Relaxed crystal structures

Ta4GaC2 (Cmcm), relaxed in PBEsol:
{"group": "Cmcm", "cell": {"a": 3.257, "b": 10.493, "c": 11.064}, "sites": [["Ta", "4a", 0, 0, 0], ["Ta", "4c", 0, 0.4176, 0.25], ["Ta", "8f", 0, 0.2638, 0.6087], ["Ga", "4c", 0, 0.1057, 0.25], ["C", "8f", 0, 0.3639, 0.0612]]}
